Relaxed structures from a DFT study of Sb on Si's site at the 90° Shockley partial in Si (Fd-3m)

They can include metastable forms and reference structures, such as a clean host or a free molecule. Learned potentials proposed many of the starting structures, and made any amorphous part.

The defect in the dipole's cell (SbSi575, net moment 0.9 μB), relaxed in r2SCAN:
576
Lattice="18.8602 -18.9094 0.0129 21.0645 18.9094 -0.0214 0 0 15.3992" pbc="T T T"
Si 19.649 -16.151 0.016
Si 21.836 -15.347 0.019
Si 21.741 -12.99 0.013
Si 17.301 -12.196 0.015
Si 23.926 -12.16 0.012
Si 10.544 -9.834 0.007
Si 17.263 -9.832 0.011
Si 23.897 -9.819 0.008
Si 19.488 -9.05 0.011
Si 19.513 -6.691 0.011
Si 26.121 -6.698 0
Si 8.261 -5.876 0.009
Si 15.07 -5.892 0.004
Si 21.739 -5.902 0.008
Si 28.335 -5.934 0.023
Si 28.373 -3.588 0.03
Si 15.169 -3.528 0.004
Si 21.839 -3.545 0.008
Si 3.683 -2.757 0.019
Si 17.439 -2.755 0.004
Si 24.071 -2.755 -0.001
Si 17.743 -0.408 0.013
Si 1.087 0.395 0.028
Si 19.977 0.399 -0.006
Si 20.266 2.746 0.006
Si 7.346 2.792 0.001
Si 13.752 2.893 0.016
Si 29.282 3.443 0.004
Si 22.511 3.546 0.005
Si 15.962 3.602 0.007
Si 36.282 3.563 -0.01
Si 29.351 5.841 0.022
Si 16.022 5.937 0.009
Si 22.622 5.903 0.004
Si 18.233 6.708 0.003
Si 24.864 6.682 0.005
Si 24.896 9.048 0.003
Si 11.644 9.061 -0.009
Si 18.252 9.054 0.005
Si 13.85 9.822 0.026
Si 20.46 9.846 -0.002
Si 27.129 9.835 0.013
Si 20.425 12.201 -0.004
Si 27.107 12.21 0.001
Si 16.019 12.938 -0.01
Si 22.633 12.994 -0.005
Si 22.54 15.352 -0.008
Si 18.11 16.117 -0.013
Si 3.353 -0.398 0.08
Si 7.635 0.43 0.071
Si 13.825 12.155 0.058
Si 30.59 -2.858 0.16
Si 13.356 0.61 0.262
Si 31.125 -0.61 0.658
Si 11.143 0.617 1.254
Si 33.332 -0.599 1.661
Si 11.723 -3.421 1.806
Si 10.585 2.868 1.759
Si 16.339 -16.158 1.941
Si 18.536 -15.345 1.943
Si 18.425 -12.989 1.938
Si 25.027 -12.958 1.923
Si 13.936 -12.216 1.938
Si 20.633 -12.198 1.937
Si 13.904 -9.829 1.929
Si 20.594 -9.843 1.933
Si 27.186 -9.818 1.907
Si 29.405 -9.096 1.926
Si 9.427 -9.029 1.942
Si 16.143 -9.047 1.939
Si 22.802 -9.044 1.934
Si 29.397 -6.775 1.934
Si 16.169 -6.675 1.941
Si 22.823 -6.696 1.932
Si 9.436 -6.627 1.93
Si 18.413 -5.902 1.937
Si 25.037 -5.917 1.926
Si 11.687 -5.819 1.869
Si 25.115 -3.568 1.927
Si 4.838 -3.532 1.949
Si 18.515 -3.541 1.94
Si 33.745 -2.894 1.93
Si 14.058 -2.7 1.908
Si 20.761 -2.749 1.93
Si 27.561 -0.456 1.882
Si 21.044 -0.4 1.913
Si 23.309 0.392 1.864
Si 37.714 0.391 1.914
Si 23.618 2.739 1.919
Si 4.082 2.761 1.933
Si 16.976 2.753 1.937
Sb 32.7 3.373 1.919
Si 19.201 3.545 1.933
Si 25.905 3.496 1.915
Si 6.233 3.609 1.905
Si 12.72 3.728 1.921
Si 19.304 5.899 1.929
Si 25.985 5.87 1.921
Si 12.74 6.036 1.931
Si 32.724 5.997 1.922
Si 14.956 6.736 1.935
Si 21.527 6.697 1.928
Si 8.346 6.768 1.862
Si 28.266 9.037 1.938
Si 14.956 9.063 1.946
Si 21.56 9.056 1.927
Si 17.156 9.844 1.929
Si 23.784 9.847 1.926
Si 17.118 12.187 1.927
Si 23.759 12.212 1.923
Si 19.312 12.981 1.923
Si 25.982 13.011 1.926
Si 19.216 15.329 1.915
Si 21.4 16.139 1.915
Si 21.088 18.498 1.925
Si 31.591 -6.013 2.021
Si 27.331 -2.807 1.957
Si 7.061 -2.703 1.956
Si 14.537 -0.374 2.008
Si 4.484 0.415 2
Si 16.754 0.4 1.961
Si 30.141 2.586 2.034
Si 28.241 6.64 1.96
Si 31.57 -3.687 2.093
Si 6.797 -0.337 2.107
Si 29.755 0.274 2.326
Si 11.242 -0.341 3.462
Si 34.271 0.291 3.694
Si 9.475 3.684 3.694
Si 26.087 -9.07 3.839
Si 12.794 -6.623 3.825
Si 24.06 -2.762 3.849
Si 10.663 -2.646 3.753
Si 24.277 -0.409 3.826
Si 36.584 -0.434 3.79
Si 1.107 0.403 3.846
Si 26.493 0.365 3.783
Si 13.694 2.782 3.827
Si 22.524 3.541 3.846
Si 36.259 3.543 3.847
Si 22.633 5.903 3.848
Si 9.454 6.008 3.764
Si 24.877 6.687 3.845
Si 24.913 9.062 3.846
Si 20.417 12.191 3.849
Si 27.149 12.257 3.847
Si 22.623 12.984 3.846
Si 22.523 15.34 3.841
Si 18.113 16.13 3.84
Si 19.656 -16.148 3.869
Si 21.84 -15.341 3.87
Si 15.07 -13.001 3.867
Si 21.737 -12.991 3.862
Si 17.296 -12.209 3.862
Si 23.929 -12.193 3.857
Si 23.888 -9.851 3.855
Si 10.544 -9.838 3.872
Si 17.263 -9.844 3.86
Si 19.487 -9.059 3.858
Si 12.778 -9.019 3.85
Si 19.515 -6.7 3.857
Si 26.085 -6.743 3.851
Si 28.301 -6.044 3.855
Si 15.054 -5.866 3.864
Si 21.737 -5.905 3.856
Si 8.323 -5.797 3.865
Si 28.317 -3.737 3.866
Si 21.836 -3.552 3.852
Si 34.816 -3.615 3.88
Si 15.128 -3.491 3.87
Si 8.315 -3.383 3.854
Si 3.658 -2.766 3.864
Si 17.418 -2.742 3.866
Si 3.34 -0.406 3.87
Si 17.728 -0.396 3.922
Si 13.439 0.424 3.9
Si 19.995 0.396 3.872
Si 20.278 2.746 3.855
Si 26.951 2.696 3.887
Si 7.301 2.894 3.856
Si 15.911 3.552 3.857
Si 29.347 5.834 3.914
Si 16 5.903 3.859
Si 18.215 6.686 3.852
Si 31.589 6.674 3.887
Si 11.647 6.772 3.851
Si 18.241 9.036 3.85
Si 11.639 9.092 3.859
Si 13.858 9.813 3.877
Si 20.45 9.835 3.852
Si 27.15 9.865 3.856
Si 13.839 12.136 3.91
Si 16.018 12.952 3.861
Si 30.454 -2.88 4.029
Si 34.081 2.644 3.973
Si 29.272 3.437 4.023
Si 7.709 0.604 4.123
Si 29.886 -0.635 4.545
Si 9.914 0.608 5.123
Si 27.674 -0.619 5.53
Si 10.452 2.852 5.626
Si 11.714 -3.43 5.739
Si 33.406 -0.452 5.724
Si 37.705 0.39 5.709
Si 8.359 6.748 5.714
Si 21.11 18.506 5.744
Si 16.324 -16.159 5.802
Si 18.527 -15.354 5.797
Si 18.418 -12.996 5.792
Si 25.026 -12.944 5.796
Si 13.942 -12.2 5.79
Si 20.626 -12.206 5.789
Si 20.586 -9.851 5.787
Si 13.914 -9.825 5.772
Si 27.193 -9.829 5.76
Si 22.794 -9.059 5.78
Si 29.399 -9.068 5.794
Si 9.425 -9.029 5.798
Si 16.149 -9.046 5.782
Si 16.177 -6.68 5.778
Si 22.809 -6.714 5.782
Si 29.391 -6.747 5.803
Si 9.435 -6.633 5.789
Si 31.597 -6.01 5.845
Si 18.419 -5.906 5.781
Si 25.019 -5.944 5.776
Si 11.682 -5.826 5.764
Si 25.074 -3.61 5.779
Si 4.822 -3.55 5.78
Si 18.525 -3.55 5.78
Si 27.284 -2.902 5.771
Si 20.771 -2.753 5.78
Si 33.698 -2.811 5.788
Si 7.031 -2.706 5.77
Si 14.02 -2.694 5.818
Si 21.059 -0.406 5.792
Si 4.323 0.408 5.821
Si 16.594 0.407 5.845
Si 23.291 0.403 5.775
Si 16.964 2.748 5.784
Si 23.591 2.75 5.784
Si 4.085 2.773 5.783
Si 19.197 3.538 5.776
Si 25.855 3.532 5.791
Si 32.847 3.513 5.824
Si 6.242 3.631 5.8
Si 12.666 3.582 5.753
Si 12.708 5.927 5.762
Si 19.303 5.896 5.776
Si 25.972 5.896 5.78
Si 32.788 5.889 5.781
Si 14.921 6.693 5.784
Si 21.529 6.688 5.774
Si 28.225 6.673 5.814
Si 14.939 9.033 5.799
Si 21.56 9.048 5.774
Si 28.259 9.057 5.788
Si 17.147 9.813 5.776
Si 23.784 9.835 5.772
Si 17.121 12.155 5.772
Si 23.754 12.2 5.768
Si 19.308 12.982 5.772
Si 25.974 12.996 5.77
Si 19.219 15.338 5.769
Si 21.406 16.143 5.767
Si 31.57 -3.688 5.901
Si 6.532 -0.372 5.883
Si 14.273 -0.334 5.946
Si 30.627 2.667 5.895
Si 31.222 0.36 6.174
Si 9.82 -0.37 7.309
Si 26.761 0.332 7.542
Si 10.413 -2.678 7.596
Si 24.441 -0.413 7.641
Si 34.515 0.365 7.603
Si 9.472 3.676 7.586
Si 9.446 5.999 7.641
Si 19.653 -16.151 7.722
Si 21.839 -15.346 7.72
Si 15.075 -12.995 7.718
Si 21.742 -12.99 7.714
Si 17.295 -12.2 7.717
Si 23.926 -12.16 7.712
Si 10.55 -9.858 7.717
Si 17.261 -9.836 7.713
Si 23.897 -9.819 7.708
Si 19.486 -9.052 7.711
Si 12.784 -9.047 7.699
Si 26.105 -9.038 7.685
Si 12.815 -6.663 7.675
Si 19.513 -6.692 7.711
Si 26.121 -6.699 7.701
Si 8.26 -5.875 7.712
Si 15.068 -5.895 7.705
Si 21.739 -5.902 7.708
Si 28.334 -5.934 7.723
Si 28.373 -3.589 7.732
Si 34.807 -3.642 7.688
Si 8.189 -3.503 7.699
Si 15.168 -3.53 7.704
Si 21.841 -3.544 7.709
Si 3.683 -2.757 7.72
Si 17.438 -2.756 7.705
Si 24.073 -2.753 7.701
Si 17.742 -0.409 7.713
Si 36.725 -0.416 7.664
Si 1.088 0.395 7.731
Si 19.976 0.399 7.695
Si 20.263 2.746 7.707
Si 27.017 2.691 7.666
Si 34.019 2.701 7.73
Si 7.347 2.792 7.7
Si 13.751 2.893 7.715
Si 29.323 3.435 7.748
Si 22.508 3.545 7.709
Si 36.228 3.55 7.707
Si 15.961 3.602 7.706
Si 29.362 5.832 7.721
Si 16.021 5.938 7.709
Si 22.623 5.903 7.704
Si 11.651 6.738 7.682
Si 18.232 6.708 7.702
Si 24.865 6.682 7.708
Si 31.605 6.651 7.702
Si 24.896 9.048 7.703
Si 11.644 9.06 7.69
Si 18.252 9.054 7.704
Si 13.851 9.821 7.725
Si 20.459 9.847 7.699
Si 27.13 9.833 7.715
Si 20.425 12.201 7.697
Si 27.107 12.209 7.701
Si 16.02 12.933 7.689
Si 22.633 12.994 7.695
Si 22.54 15.353 7.693
Si 18.103 16.128 7.689
Si 3.354 -0.398 7.781
Si 7.635 0.43 7.771
Si 13.825 12.153 7.759
Si 30.588 -2.86 7.859
Si 13.355 0.611 7.962
Si 31.127 -0.615 8.363
Si 11.142 0.617 8.954
Si 33.333 -0.613 9.359
Si 11.723 -3.422 9.505
Si 10.585 2.868 9.459
Si 16.331 -16.148 9.641
Si 18.531 -15.344 9.643
Si 18.426 -12.988 9.638
Si 25.028 -12.958 9.622
Si 13.896 -12.251 9.637
Si 20.633 -12.196 9.636
Si 13.893 -9.859 9.629
Si 20.596 -9.841 9.633
Si 27.186 -9.819 9.606
Si 16.131 -9.06 9.639
Si 29.405 -9.097 9.626
Si 9.43 -9.036 9.642
Si 22.804 -9.041 9.634
Si 29.396 -6.778 9.633
Si 16.164 -6.685 9.64
Si 22.827 -6.691 9.632
Si 9.437 -6.632 9.63
Si 18.409 -5.907 9.637
Si 25.042 -5.909 9.626
Si 11.687 -5.82 9.569
Si 25.128 -3.558 9.627
Si 4.838 -3.533 9.648
Si 18.513 -3.545 9.64
Si 33.743 -2.903 9.628
Si 20.76 -2.751 9.63
Si 14.057 -2.701 9.608
Si 21.043 -0.401 9.613
Si 27.599 -0.43 9.585
Si 23.31 0.392 9.563
Si 37.711 0.4 9.614
Si 23.622 2.739 9.619
Si 4.086 2.762 9.633
Si 16.973 2.753 9.636
Si 32.724 3.389 9.627
Si 19.197 3.546 9.633
Si 25.912 3.493 9.615
Si 6.236 3.61 9.604
Si 12.72 3.728 9.621
Si 32.721 5.805 9.62
Si 19.303 5.9 9.629
Si 25.991 5.869 9.621
Si 12.74 6.035 9.63
Si 14.956 6.736 9.634
Si 21.527 6.697 9.628
Si 8.346 6.768 9.561
Si 28.269 9.032 9.637
Si 14.956 9.063 9.646
Si 21.56 9.056 9.626
Si 17.156 9.842 9.629
Si 23.783 9.848 9.625
Si 17.119 12.184 9.627
Si 23.758 12.212 9.623
Si 19.31 12.985 9.622
Si 25.981 13.011 9.626
Si 19.212 15.335 9.614
Si 21.398 16.141 9.615
Si 21.084 18.5 9.625
Si 31.589 -6.015 9.721
Si 27.345 -2.787 9.658
Si 7.06 -2.701 9.656
Si 14.536 -0.375 9.708
Si 4.485 0.415 9.7
Si 16.752 0.4 9.66
Si 30.377 2.643 9.73
Si 28.249 6.634 9.659
Si 31.568 -3.691 9.791
Si 6.798 -0.336 9.806
Si 29.797 0.337 10.021
Si 11.241 -0.34 11.161
Si 34.25 0.329 11.372
Si 9.476 3.684 11.394
Si 26.088 -9.069 11.539
Si 12.775 -9.026 11.544
Si 26.086 -6.742 11.55
Si 12.793 -6.628 11.523
Si 24.063 -2.759 11.547
Si 10.663 -2.645 11.452
Si 24.284 -0.406 11.523
Si 36.565 -0.422 11.482
Si 1.109 0.403 11.543
Si 26.5 0.371 11.476
Si 33.989 2.698 11.506
Si 13.693 2.782 11.527
Si 22.521 3.541 11.541
Si 36.213 3.533 11.531
Si 22.633 5.903 11.547
Si 9.454 6.008 11.463
Si 31.604 6.642 11.549
Si 24.877 6.687 11.542
Si 24.913 9.062 11.544
Si 20.416 12.191 11.546
Si 27.149 12.256 11.546
Si 22.623 12.984 11.545
Si 22.522 15.34 11.539
Si 18.107 16.14 11.537
Si 19.661 -16.147 11.562
Si 21.844 -15.34 11.567
Si 15.067 -13.01 11.554
Si 21.738 -12.99 11.561
Si 17.29 -12.212 11.559
Si 23.93 -12.192 11.557
Si 10.549 -9.864 11.561
Si 17.261 -9.848 11.557
Si 23.889 -9.85 11.555
Si 19.486 -9.06 11.557
Si 19.515 -6.701 11.556
Si 28.302 -6.042 11.554
Si 15.052 -5.869 11.563
Si 21.738 -5.905 11.555
Si 8.323 -5.796 11.561
Si 28.32 -3.734 11.563
Si 21.838 -3.551 11.551
Si 34.816 -3.62 11.576
Si 15.127 -3.493 11.569
Si 8.315 -3.383 11.552
Si 3.658 -2.766 11.563
Si 17.417 -2.744 11.565
Si 3.341 -0.406 11.568
Si 17.726 -0.396 11.621
Si 13.438 0.425 11.6
Si 19.993 0.395 11.571
Si 20.275 2.746 11.552
Si 26.98 2.697 11.575
Si 7.302 2.894 11.556
Si 15.91 3.552 11.557
Si 29.356 5.825 11.614
Si 15.999 5.904 11.559
Si 18.214 6.686 11.552
Si 11.647 6.771 11.551
Si 18.241 9.036 11.551
Si 11.639 9.091 11.558
Si 13.857 9.813 11.578
Si 20.449 9.836 11.551
Si 27.151 9.864 11.552
Si 13.839 12.136 11.61
Si 16.019 12.949 11.561
Si 30.455 -2.874 11.725
Si 29.314 3.426 11.675
Si 7.71 0.605 11.823
Si 29.894 -0.624 12.228
Si 9.914 0.608 12.823
Si 27.681 -0.616 13.22
Si 10.452 2.852 13.327
Si 11.714 -3.43 13.438
Si 33.401 -0.453 13.397
Si 37.705 0.389 13.398
Si 32.845 3.514 13.442
Si 8.359 6.748 13.414
Si 21.11 18.506 13.439
Si 16.327 -16.158 13.467
Si 18.529 -15.353 13.484
Si 18.418 -12.995 13.486
Si 25.026 -12.944 13.495
Si 13.943 -12.199 13.476
Si 20.626 -12.205 13.487
Si 20.587 -9.85 13.485
Si 13.915 -9.825 13.467
Si 27.193 -9.829 13.459
Si 22.794 -9.058 13.479
Si 29.399 -9.068 13.494
Si 9.424 -9.03 13.479
Si 16.149 -9.046 13.48
Si 16.177 -6.68 13.477
Si 22.81 -6.712 13.481
Si 29.391 -6.747 13.502
Si 9.435 -6.633 13.482
Si 31.596 -6.008 13.544
Si 18.419 -5.906 13.48
Si 25.021 -5.943 13.475
Si 11.682 -5.826 13.461
Si 25.077 -3.607 13.477
Si 4.822 -3.55 13.479
Si 18.525 -3.549 13.478
Si 27.287 -2.898 13.467
Si 20.771 -2.752 13.478
Si 33.696 -2.812 13.478
Si 7.031 -2.706 13.469
Si 14.02 -2.694 13.517
Si 21.059 -0.405 13.489
Si 4.323 0.408 13.52
Si 16.594 0.407 13.544
Si 23.292 0.403 13.469
Si 16.963 2.747 13.484
Si 4.086 2.773 13.481
Si 23.59 2.751 13.475
Si 19.197 3.538 13.476
Si 25.854 3.532 13.468
Si 6.242 3.631 13.5
Si 12.666 3.582 13.454
Si 12.708 5.927 13.462
Si 19.302 5.897 13.476
Si 25.972 5.896 13.478
Si 32.788 5.889 13.466
Si 14.921 6.693 13.484
Si 21.529 6.688 13.472
Si 28.224 6.672 13.503
Si 14.939 9.033 13.499
Si 21.56 9.048 13.473
Si 28.259 9.057 13.485
Si 17.147 9.814 13.477
Si 23.784 9.835 13.471
Si 17.121 12.156 13.473
Si 23.754 12.2 13.467
Si 19.308 12.981 13.469
Si 25.974 12.996 13.469
Si 19.219 15.337 13.461
Si 21.406 16.143 13.465
Si 31.568 -3.686 13.598
Si 6.532 -0.372 13.582
Si 14.273 -0.334 13.645
Si 30.627 2.668 13.58
Si 31.22 0.362 13.87
Si 9.82 -0.37 15.009
Si 26.756 0.327 15.233
Si 34.125 2.652 15.249
Si 10.413 -2.678 15.295
Si 24.437 -0.414 15.337
Si 34.532 0.317 15.278
Si 9.471 3.676 15.287
Si 9.445 5.999 15.34
Si 15.078 -12.984 15.404
Si 12.786 -9.041 15.392
Si 26.105 -9.038 15.385
Si 12.815 -6.659 15.373
Si 34.806 -3.634 15.384
Si 8.189 -3.504 15.397
Si 36.745 -0.431 15.357
Si 26.988 2.69 15.354
Si 11.651 6.739 15.382
Si 31.589 6.681 15.365
